Relaxed crystal structures

Hf2SnB2 (P-6m2), relaxed in r2SCAN:
{"group": "P-6m2", "cell": {"a": 3.214, "c": 8.141}, "sites": [["Hf", "2h", "1/3", "2/3", 0.2968], ["Sn", "1a", 0, 0, 0], ["B", "1b", 0, 0, 0.5], ["B", "1f", "2/3", "1/3", 0.5]]}

Hf2SnB2 (P63/mmc), relaxed in r2SCAN:
{"group": "P6_3/mmc", "cell": {"a": 3.214, "c": 16.286}, "sites": [["Hf", "4e", 0, 0, 0.1015], ["Sn", "2c", "1/3", "2/3", 0.25], ["B", "4f", "1/3", "2/3", -0.0004]]}

Ti2SnB2 (P-6m2), relaxed in PBEsol:
{"group": "P-6m2", "cell": {"a": 3.084, "c": 7.628}, "sites": [["Ti", "2h", "1/3", "2/3", 0.3014], ["Sn", "1a", 0, 0, 0], ["B", "1b", 0, 0, 0.5], ["B", "1f", "2/3", "1/3", 0.5]]}

Hf4Sn2B2C (R-3m), relaxed in r2SCAN:
{"group": "R-3m", "cell": {"a": 3.262, "c": 46.213}, "sites": [["Hf", "6c", 0, 0, 0.3604], ["Hf", "6c", 0, 0, 0.4645], ["Sn", "6c", 0, 0, 0.2541], ["B", "6c", 0, 0, 0.1665], ["C", "3a", 0, 0, 0]]}

Zr2SnB2 (P-6m2), relaxed in PBEsol:
{"group": "P-6m2", "cell": {"a": 3.225, "c": 8.208}, "sites": [["Zr", "2h", "1/3", "2/3", 0.2968], ["Sn", "1a", 0, 0, 0], ["B", "1b", 0, 0, 0.5], ["B", "1f", "2/3", "1/3", 0.5]]}

HfSnB (P-6m2), relaxed in r2SCAN:
{"group": "P-6m2", "cell": {"a": 3.222, "c": 11.051}, "sites": [["Hf", "2h", "1/3", "2/3", 0.35], ["Sn", "2g", 0, 0, 0.1331], ["B", "1b", 0, 0, 0.5], ["B", "1f", "2/3", "1/3", 0.5]]}

Hf2SnB3 (P-6m2), relaxed in r2SCAN:
{"group": "P-6m2", "cell": {"a": 3.174, "c": 18.07}, "sites": [["Hf", "2h", "1/3", "2/3", 0.2157], ["Hf", "2h", "1/3", "2/3", 0.4038], ["Sn", "2g", 0, 0, 0.0818], ["B", "2g", 0, 0, 0.3083], ["B", "2i", "2/3", "1/3", 0.3077], ["B", "1b", 0, 0, 0.5], ["B", "1f", "2/3", "1/3", 0.5]]}

Hf7Sn3B8 (P-6m2), relaxed in r2SCAN:
{"group": "P-6m2", "cell": {"a": 3.195, "c": 28.01}, "sites": [["Hf", "1c", "1/3", "2/3", 0], ["Hf", "2h", "1/3", "2/3", 0.1216], ["Hf", "2h", "1/3", "2/3", 0.2948], ["Hf", "2h", "1/3", "2/3", 0.4134], ["Sn", "2g", 0, 0, 0.2082], ["Sn", "1b", 0, 0, 0.5], ["B", "2g", 0, 0, 0.0618], ["B", "2i", "2/3", "1/3", 0.062], ["B", "2g", 0, 0, 0.3541], ["B", "2i", "2/3", "1/3", 0.3541]]}

Hf3TiSn2B4 (P3m1), relaxed in PBEsol:
{"group": "P3m1", "cell": {"a": 3.168, "c": 15.974}, "sites": [["Hf", "1b", "1/3", "2/3", 0.1514], ["Hf", "1b", "1/3", "2/3", 0.3586], ["Hf", "1b", "1/3", "2/3", 0.6611], ["Ti", "1b", "1/3", "2/3", 0.8584], ["Sn", "1a", 0, 0, -0.0005], ["Sn", "1a", 0, 0, 0.5099], ["B", "1a", 0, 0, 0.255], ["B", "1c", "2/3", "1/3", 0.2549], ["B", "1a", 0, 0, 0.7654], ["B", "1c", "2/3", "1/3", 0.7656]]}

ScHf3Sn2B4 (P3m1), relaxed in r2SCAN:
{"group": "P3m1", "cell": {"a": 3.212, "c": 16.422}, "sites": [["Hf", "1b", "1/3", "2/3", 0.1475], ["Hf", "1b", "1/3", "2/3", 0.349], ["Hf", "1b", "1/3", "2/3", 0.6441], ["Sc", "1b", "1/3", "2/3", 0.8474], ["Sn", "1a", 0, 0, -0.0011], ["Sn", "1a", 0, 0, 0.497], ["B", "1a", 0, 0, 0.2484], ["B", "1c", "2/3", "1/3", 0.2481], ["B", "1a", 0, 0, 0.746], ["B", "1c", "2/3", "1/3", 0.7461]]}

Hf3TaSn2B4 (P3m1), relaxed in PBEsol:
{"group": "P3m1", "cell": {"a": 3.193, "c": 15.901}, "sites": [["Hf", "1b", "1/3", "2/3", 0.15], ["Hf", "1b", "1/3", "2/3", 0.3572], ["Hf", "1b", "1/3", "2/3", 0.6594], ["Ta", "1b", "1/3", "2/3", 0.8558], ["Sn", "1a", 0, 0, -0.0004], ["Sn", "1a", 0, 0, 0.5082], ["B", "1a", 0, 0, 0.2535], ["B", "1c", "2/3", "1/3", 0.2537], ["B", "1a", 0, 0, 0.7613], ["B", "1c", "2/3", "1/3", 0.7612]]}

Hf2SnB2 (R-3m), relaxed in r2SCAN:
{"group": "R-3m", "cell": {"a": 3.214, "c": 24.623}, "sites": [["Hf", "6c", 0, 0, 0.4334], ["Sn", "3a", 0, 0, 0], ["B", "6c", 0, 0, 0.167]]}

HfZr6Sn3B8 (P-6m2), relaxed in PBEsol:
{"group": "P-6m2", "cell": {"a": 3.203, "c": 28.16}, "sites": [["Hf", "1c", "1/3", "2/3", 0], ["Zr", "2h", "1/3", "2/3", 0.1206], ["Zr", "2h", "1/3", "2/3", 0.2942], ["Zr", "2h", "1/3", "2/3", 0.4132], ["Sn", "2g", 0, 0, 0.2073], ["Sn", "1b", 0, 0, 0.5], ["B", "2g", 0, 0, 0.0606], ["B", "2i", "2/3", "1/3", 0.0608], ["B", "2g", 0, 0, 0.3537], ["B", "2i", "2/3", "1/3", 0.3537]]}

Hf4Sn3B4 (P-6m2), relaxed in r2SCAN:
{"group": "P-6m2", "cell": {"a": 3.217, "c": 19.211}, "sites": [["Hf", "2h", "1/3", "2/3", 0.202], ["Hf", "2h", "1/3", "2/3", 0.3746], ["Sn", "2g", 0, 0, 0.0767], ["Sn", "1b", 0, 0, 0.5], ["B", "2g", 0, 0, 0.2884], ["B", "2i", "2/3", "1/3", 0.2881]]}

Hf4Sn3B4 (R3m), relaxed in r2SCAN:
{"group": "R3m", "cell": {"a": 3.215, "c": 57.753}, "sites": [["Hf", "3a", 0, 0, 0.0673], ["Hf", "3a", 0, 0, 0.1246], ["Hf", "3a", 0, 0, 0.2084], ["Hf", "3a", 0, 0, 0.2657], ["Sn", "3a", 0, 0, 0.6922], ["Sn", "3a", 0, 0, 0.8332], ["Sn", "3a", 0, 0, 0.6408], ["B", "3a", 0, 0, 0.7627], ["B", "3a", 0, 0, 0.4292], ["B", "3a", 0, 0, 0.9039], ["B", "3a", 0, 0, 0.5703]]}
